Relaxed structures from a DFT study of the asymmetric 40.5° grain boundary (5 -14 3)/(-5 -13 6) (Σ23) in fluorite CoSi2

They can include metastable forms and reference structures, such as a clean host or a free molecule. Learned potentials proposed many of the starting structures, and made any amorphous part.

A form of the boundary (180 Co and 360 Si atoms), relaxed in r2SCAN:
540
Lattice="14.5572 0 -0.0109 -4.8524 14.7181 0.0028 1.0355 -0.6583 31.937" pbc="T T T"
Co -2.426 7.359 0
Si -0.026 11.026 0.046
Si 1.446 5.276 0.192
Co 3.873 8.962 0.2
Si 6.298 12.667 0.173
Si 7.775 6.863 0.345
Co 10.206 10.57 0.32
Si -1.942 14.21 0.383
Si 9.216 1.123 0.524
Si -0.507 8.496 0.574
Co 1.925 12.159 0.551
Si 0.972 2.704 0.705
Si 5.823 10.078 0.715
Co 8.238 13.803 0.678
Si 7.308 4.328 0.834
Co 4.864 0.614 0.889
Si -2.421 11.675 0.879
Co 11.156 2.25 1.039
Si 3.883 13.274 1.05
Si -0.976 5.928 1.072
Co 2.923 3.827 1.205
Si 5.352 7.515 1.209
Si 0.489 0.159 1.26
Si 6.814 1.737 1.379
Co 9.259 5.434 1.366
Si -2.914 9.117 1.376
Si 13.08 3.383 1.604
Co 0.973 7.053 1.577
Si 3.404 10.726 1.591
Si 4.875 4.939 1.715
Co 7.299 8.625 1.731
Si 9.705 12.354 1.688
Si 11.176 6.577 1.938
Co -1.008 10.242 2.047
Si 1.446 13.891 1.984
Si 12.594 0.812 2.128
Si 2.917 8.161 2.117
Co 5.358 11.859 2.113
Si 9.226 9.753 2.23
Si 4.394 2.404 2.258
Co -2.903 13.403 2.356
Co 8.259 0.295 2.47
Si 10.691 4.005 2.457
Si 0.988 11.348 2.469
Si 2.449 5.611 2.579
Si 7.281 13.013 2.631
Co -0.026 1.947 2.656
Co 6.363 3.523 2.748
Si 8.769 7.19 2.788
Si -0.944 14.556 2.822
Si 10.199 1.454 2.973
Co 12.614 5.151 3.044
Si 0.508 8.791 3.004
Si 1.947 3.038 3.118
Co 4.405 6.689 3.128
Si 6.831 10.4 3.112
Si 8.31 4.631 3.314
Co 10.701 8.358 3.324
Si -1.437 12.018 3.321
Si 0.006 6.287 3.515
Co 2.438 9.937 3.544
Si 4.871 13.598 3.548
Si 1.466 0.523 3.648
Co 8.796 11.556 3.616
Si 6.373 7.786 3.653
Si 7.822 2.112 3.801
Si -1.973 9.481 4.014
Si 4.383 11.038 3.992
Co 0.439 13.029 3.973
Co 11.624 0.055 4.132
Si -0.504 3.692 4.064
Co 3.406 1.611 4.202
Si 5.879 5.267 4.152
Si -3.857 12.615 4.287
Co 9.782 3.213 4.429
Si 12.159 6.938 4.424
Si 2.437 14.163 4.372
Co 1.469 4.815 4.484
Si 3.897 8.44 4.483
Si 13.571 1.185 4.581
Si 5.393 2.692 4.636
Si 10.15 10.084 4.673
Co 7.843 6.364 4.752
Si 11.648 4.409 4.954
Si 3.439 5.888 5.022
Co -0.444 8.05 4.959
Co 5.856 9.53 5.03
Si 1.966 11.648 4.979
Si 8.289 13.325 4.996
Si 4.849 0.172 5.227
Si 9.694 7.586 5.232
Si 2.914 3.389 5.534
Si 1.512 9.148 5.47
Si 7.766 10.74 5.476
Co 3.901 12.791 5.542
Si 11.14 1.757 5.576
Co -4.298 14.476 5.591
Co 6.82 1.241 5.66
Si 9.328 4.978 5.843
Si 1.01 6.552 5.914
Si -0.404 12.333 5.951
Si 2.449 0.926 6.143
Co 4.954 4.393 6.094
Si 5.804 13.993 6.084
Si 8.754 2.289 6.217
Co 13.039 2.934 6.166
Si 7.38 8.127 6.179
Co -2.853 10.837 6.232
Si -0.791 9.781 6.328
Si 5.425 11.327 6.26
Si 0.514 4.061 6.358
Co 2.919 7.653 6.449
Co 11.189 6.362 6.497
Si 6.868 5.495 6.585
Co 9.224 9.435 6.643
Si -2.813 13.118 6.596
Si 4.948 8.591 6.821
Si 8.252 -0.135 6.891
Co 7.327 12.516 6.929
Si 0.009 1.464 6.967
Si -1.207 7.329 7.02
Si 6.474 3.012 7.117
Co 1.09 10.871 7.119
Si 12.713 4.865 7.215
Si 11.187 8.5 7.311
Co -0.91 14.202 7.261
Si 4.319 6.124 7.431
Si 3.103 11.82 7.363
Si 9.13 13.734 7.381
Si 5.935 0.582 7.557
Co 1.84 2.771 7.609
Si 9.77 11.468 7.586
Co 10.016 1.061 7.778
Co 8.561 3.897 7.757
Si 3.884 3.715 7.865
Co 0.176 5.646 7.933
Si 12.099 1.858 8
Si 2.796 9.329 8.015
Co 6.281 7.08 8.149
Si 0.788 12.962 8.3
Si 3.653 1.478 8.418
Si 10.316 5.453 8.384
Co -1.579 9.438 8.41
Si 6.293 11.238 8.386
Si 1.914 7.104 8.478
Si -2.472 11.573 8.544
Co 9.429 7.612 8.567
Si 6.762 14.071 8.653
Co -0.624 3.099 8.785
Si 7.854 5.651 8.81
Si 8.694 9.825 8.924
Co 13.685 0.486 8.976
Co 2.832 5.155 9.07
Co 7.372 -0.144 9.197
Si 1.094 1.49 9.184
Si 5.191 8.774 9.151
Si 10.036 3.136 9.315
Si 0.096 10.831 9.327
Si 6.409 2.045 9.52
Si 3.602 12.608 9.455
Si -1.329 5.19 9.578
Si 11.032 9.141 9.669
Co -0.975 12.883 9.723
Si 4.5 6.432 9.935
Co 10.223 11.305 9.877
Si 1.003 4.309 9.997
Si 7.627 7.892 9.967
Co 6.743 10.004 10.128
Si 9.334 13.363 10.084
Si 3.034 0.173 10.152
Co 3.233 8.397 10.158
Co 0.33 6.575 10.269
Si 8.723 1.369 10.362
Si 12.243 2.95 10.383
Co 7.902 3.621 10.411
Si -0.862 8.552 10.412
Co 11.231 4.99 10.477
Si 2.367 10.41 10.537
Si 5.78 12.091 10.454
Si 10.196 7.051 10.702
Co -1.938 10.732 10.68
Si 0.622 14.422 10.662
Co 4.486 1.811 10.751
Si 3.497 3.944 10.943
Si -2.969 12.875 10.915
Co 0.949 0.3 11.004
Si 6.863 5.566 11.011
Co 7.295 13.612 11.031
Si 8.256 11.373 11.138
Si 0.021 2.367 11.304
Si 4.793 9.772 11.389
Si 11.206 0.86 11.473
Si 1.429 8.16 11.511
Co 3.818 11.823 11.518
Si 2.92 13.939 11.546
Si 12.699 6.506 11.583
Co 0.376 10.205 11.563
Co 11.712 8.551 11.712
Si 5.881 3.329 11.789
Si 9.29 4.951 11.76
Si -0.412 12.323 11.833
Co 4.902 5.459 11.975
Co 8.244 7.049 11.965
Si 10.615 10.603 12.034
Si 2.529 1.74 12.085
Co 1.512 3.801 12.188
Si 7.264 9.125 12.222
Si 13.616 0.143 12.334
Si 3.869 7.523 12.281
Co 9.232 0.69 12.505
Co 12.674 2.253 12.477
Si 0.553 5.891 12.465
Si 5.346 13.321 12.528
Si 8.264 2.763 12.669
Si 11.674 4.309 12.655
Si 1.901 11.633 12.734
Co 1.026 13.752 12.805
Si 4.894 1.099 12.931
Si -1.447 9.956 12.919
Co -2.404 12.05 12.936
Si 9.726 8.462 12.997
Si 6.3 6.893 13.192
Co 8.709 10.572 13.217
Si -3.374 14.183 13.154
Si 2.963 5.257 13.266
Si 7.762 12.671 13.318
Co 5.317 8.941 13.392
Si -0.412 3.691 13.52
Co 1.967 7.343 13.547
Si 4.362 11.037 13.618
Si 10.7 2.077 13.694
Co -1.408 5.744 13.656
Si 0.972 9.414 13.724
Si 7.328 0.485 13.842
Co 9.72 4.149 13.823
Co 6.345 2.568 13.927
Si 12.15 7.803 13.883
Si 8.757 6.229 14.047
Si -0.944 13.559 14.029
Si 5.362 4.638 14.131
Co 2.938 0.923 14.16
Si 10.219 11.977 14.243
Si 1.984 3.021 14.345
Co 9.25 14.047 14.392
Si 6.78 10.394 14.467
Si 13.135 1.418 14.576
Si 3.398 8.78 14.621
Co 5.84 12.504 14.58
Si 9.709 -0.126 14.719
Si 0.026 7.168 14.756
Co 2.418 10.853 14.805
Si 11.185 5.597 14.871
Si 1.471 12.952 14.932
Si 7.781 3.988 15.035
Co -0.951 9.236 14.97
Co 10.204 7.677 15.08
Si -1.933 11.33 15.112
Si 4.413 2.366 15.215
Co 6.806 6.066 15.235
Si 9.209 9.748 15.307
Si 1.009 0.783 15.425
Co 3.442 4.461 15.368
Si 5.845 8.154 15.488
Co 0.042 2.869 15.59
Si 2.464 6.537 15.632
Si 7.314 13.906 15.656
Co 11.193 1.272 15.792
Si -0.934 4.954 15.776
Si 10.23 3.36 15.927
Si 3.901 12.295 15.857
Co 7.784 -0.33 15.969
Si 0.511 10.699 16.002
Si 6.839 1.764 16.071
Co -0.453 12.788 16.137
Si 11.674 9.105 16.153
Si 3.427 0.154 16.273
Si 8.276 7.522 16.297
Co 10.699 11.191 16.339
Si 4.896 5.906 16.441
Si 9.732 13.277 16.504
Si 1.531 4.312 16.622
Co 7.299 9.598 16.561
Co 3.935 7.994 16.694
Si 6.327 11.694 16.714
Si 12.673 2.73 16.817
Co 0.536 6.382 16.849
Si 2.959 10.071 16.893
Si 9.269 1.107 16.997
Co 11.692 4.824 16.959
Co 8.322 3.207 17.124
Si -0.445 8.462 17.057
Si 10.714 6.892 17.173
Si 1.031 14.186 17.21
Co 4.9 1.556 17.349
Si 7.343 5.28 17.308
Si -2.395 12.642 17.353
Co 1.49 0.012 17.536
Si 3.96 3.666 17.461
Si 8.756 11.039 17.584
Si 0.521 2.082 17.686
Si 5.379 9.422 17.798
Co 7.802 13.136 17.769
Si 11.684 0.501 17.9
Si 1.984 7.831 17.882
Si -1.41 6.257 18.046
Co 4.395 11.491 18.002
Co 1.021 9.911 18.106
Si 3.412 13.575 18.087
Si 9.768 4.646 18.205
Si 0.04 11.983 18.235
Si 6.378 3.023 18.311
Co 12.148 8.315 18.273
Co 8.773 6.717 18.382
Si 11.152 10.368 18.409
Co 5.423 5.119 18.537
Si 2.978 1.389 18.611
Co 2.032 3.487 18.712
Si 4.441 7.166 18.737
Si 7.778 8.803 18.663
Si 14.115 -0.124 18.775
Si 1.014 5.598 18.932
Co 13.144 2.01 18.993
Si 12.187 4.104 19.01
Si 5.846 12.961 18.998
Co 9.714 0.308 19.124
Si 8.839 2.427 19.195
Si -0.934 9.751 19.274
Si 2.476 11.297 19.26
Si 5.395 0.739 19.401
Co 1.508 13.37 19.424
Si 10.187 8.169 19.464
Co -1.934 11.806 19.452
Si 6.872 6.537 19.648
Si -2.875 13.917 19.595
Si 3.476 4.935 19.707
Co 9.228 10.259 19.741
Si 8.212 12.32 19.844
Si 0.125 3.456 19.895
Co 2.496 7.011 19.964
Co 5.838 8.6 19.954
Si 11.152 1.737 20.096
Si 4.86 10.73 20.14
Co -0.972 5.508 20.217
Si 1.451 9.109 20.169
Si -1.959 7.554 20.346
Si 7.82 0.12 20.383
Co 6.923 2.237 20.411
Co 10.365 3.854 20.366
Si 9.312 5.9 20.418
Si 5.948 4.287 20.54
Si -0.466 13.2 20.455
Si 10.719 11.693 20.625
Si 2.485 2.687 20.791
Co 3.445 0.447 20.898
Si 3.877 8.493 20.918
Co 9.791 13.76 20.925
Si 13.709 1.185 21.014
Si 7.243 10.116 20.986
Co 12.678 3.328 21.248
Si 0.544 7.009 21.227
Co 6.255 12.248 21.178
Si 10.118 -0.362 21.267
Si 8.374 3.649 21.392
Si 4.96 1.969 21.475
Si 11.602 5.508 21.517
Co -0.491 9.07 21.452
Co 2.838 10.438 21.518
Si -1.503 11.11 21.546
Si 2.017 12.691 21.567
Co 10.41 7.485 21.66
Si 1.406 0.697 21.845
Co 3.997 4.055 21.801
Co 7.507 5.663 21.771
Si 7.706 13.887 21.776
Si 9.738 9.751 21.932
Si 3.113 6.168 21.962
Si 6.241 7.628 21.994
Co 0.517 2.755 22.052
Co 11.715 1.177 22.206
Si -0.291 4.918 22.26
Si 12.07 8.87 22.351
Si 4.331 12.015 22.409
Si 7.139 1.452 22.474
Si 10.644 3.229 22.602
Si 0.704 10.924 22.614
Si 9.646 12.57 22.745
Co 3.368 14.204 22.732
Si 5.55 5.285 22.778
Co 7.908 8.905 22.859
Si 2.046 4.234 23.005
Co -2.945 13.574 22.953
Si 2.886 8.409 23.119
Co 11.364 10.96 23.144
Si 3.979 -0.011 23.276
Si 13.212 2.487 23.384
Co 1.311 6.448 23.361
Si 4.447 2.822 23.543
Co 12.319 4.622 23.519
Si 8.827 6.955 23.451
Si 0.424 8.606 23.545
Si 7.087 12.582 23.51
Si 9.953 1.097 23.629
Co 4.459 6.98 23.78
Si 7.945 4.73 23.914
Si -1.359 12.201 23.928
Co 10.565 8.414 23.996
Si 6.857 10.345 24.064
Co 2.179 10.162 24.172
Co 0.724 12.998 24.151
Si 0.971 2.592 24.343
Co 8.9 11.289 24.32
Si 4.806 13.477 24.372
Si 1.611 0.326 24.548
Si 6.421 7.936 24.498
Si 7.638 2.24 24.566
Si -0.446 5.56 24.618
Co 11.65 -0.142 24.668
Si -1.972 9.194 24.714
Co 9.651 3.189 24.809
Si 4.266 11.047 24.812
Si 11.948 6.731 24.909
Co 3.413 1.544 25
Si 10.732 12.596 24.962
Si 2.489 14.195 25.038
Si 5.792 5.469 25.108
Si 13.553 0.942 25.333
Co 1.516 4.624 25.286
Si 3.872 8.564 25.344
Co -0.449 7.698 25.432
Co 7.821 6.406 25.48
Si 11.531 4.279 25.601
Si 10.226 9.999 25.571
Si 5.315 2.732 25.669
Co 13.593 3.223 25.697
Si 1.986 11.771 25.712
Si 4.937 0.067 25.845
Si 3.36 5.933 25.75
Co 5.786 9.667 25.835
Co -2.299 11.126 25.763
Si 8.291 13.134 25.786
Si 11.145 1.727 25.977
Si 9.73 7.508 26.014
Si 1.413 9.082 26.086
Co 15.038 -0.416 26.338
Co 3.92 12.819 26.268
Co 6.839 1.269 26.387
Si 7.827 10.67 26.395
Si -0.4 12.303 26.353
Si 2.975 3.32 26.453
Si 9.228 4.912 26.459
Si 1.046 6.473 26.697
Si 5.892 13.888 26.702
Si 2.452 0.735 26.933
Co 4.885 4.53 26.899
Si 7.301 8.171 26.907
Si 8.774 2.412 26.95
Co 11.184 6.01 26.97
Si -0.908 9.651 26.975
Co 2.897 7.695 27.177
Si 0.59 3.976 27.256
Si 5.347 11.368 27.293
Si -2.831 12.875 27.348
Si 6.843 5.62 27.446
Co 9.271 9.244 27.445
Si -1.419 7.122 27.505
Co 0.958 10.847 27.5
Si 8.303 -0.103 27.557
Si 14.598 1.444 27.642
Co 7.334 12.448 27.727
Si 4.861 8.793 27.777
Co -0.884 14.005 27.797
Si 6.357 3.021 27.937
Si 12.713 4.579 27.915
Si 11.244 10.368 27.865
Co 10.301 1.03 27.956
Si 2.918 11.948 28.128
Co 1.944 2.504 28.313
Si 4.367 6.274 28.276
Si 9.274 13.537 28.28
Si 5.869 0.462 28.381
Co 8.303 4.123 28.385
Si 10.734 7.772 28.414
Si 12.177 2.042 28.608
Co 0.039 5.701 28.605
Si 2.43 9.429 28.615
Si 3.909 3.66 28.817
Co 6.336 7.371 28.801
Si 8.793 11.022 28.811
Si 10.232 5.269 28.925
Co -1.874 8.909 28.885
Si 0.541 12.606 28.956
Si 11.685 -0.496 29.107
Si 1.971 6.869 29.141
Co 4.377 10.537 29.181
Si 3.46 1.047 29.298
Si 8.291 8.448 29.35
Co 10.766 12.112 29.273
Si 9.753 2.712 29.459
Si 0.049 10.055 29.471
Co 2.481 13.765 29.459
Co 13.643 0.657 29.572
Si 1.514 4.306 29.699
Si 6.346 11.656 29.671
Co 5.382 2.201 29.816
Si 7.823 5.899 29.812
Si -1.854 13.248 29.801
Si 9.294 0.168 29.945
Co 11.748 3.817 29.882
Si -0.435 7.483 29.991
Si 1.035 1.706 30.241
Co 3.441 5.434 30.198
Si 5.865 9.12 30.214
Si 7.336 3.334 30.338
Si -2.34 10.677 30.325
Co 9.768 7.007 30.352
Si 3.926 12.323 30.55
Si 13.654 4.942 30.553
Co 1.481 8.625 30.563
Si 5.388 6.545 30.72
Co 7.817 10.233 30.724
Si 10.251 13.901 30.669
Si 6.857 0.786 30.879
Si 11.717 8.132 30.857
Co -0.415 11.809 30.889
Si 13.162 2.385 31.05
Co 5.876 13.446 31.04
Si 3.433 9.732 31.095
Si 4.917 3.982 31.214
Si 9.769 11.356 31.224
Co 2.502 0.257 31.251
Co 8.815 1.901 31.378
Si 11.248 5.564 31.355
Si 1.525 12.937 31.405
Si 12.682 -0.15 31.546
Co 0.535 3.49 31.609
Si 2.965 7.196 31.584
Co 6.867 5.098 31.729
Si 9.294 8.784 31.737
Si 4.443 1.393 31.756
Si 10.767 3.034 31.883
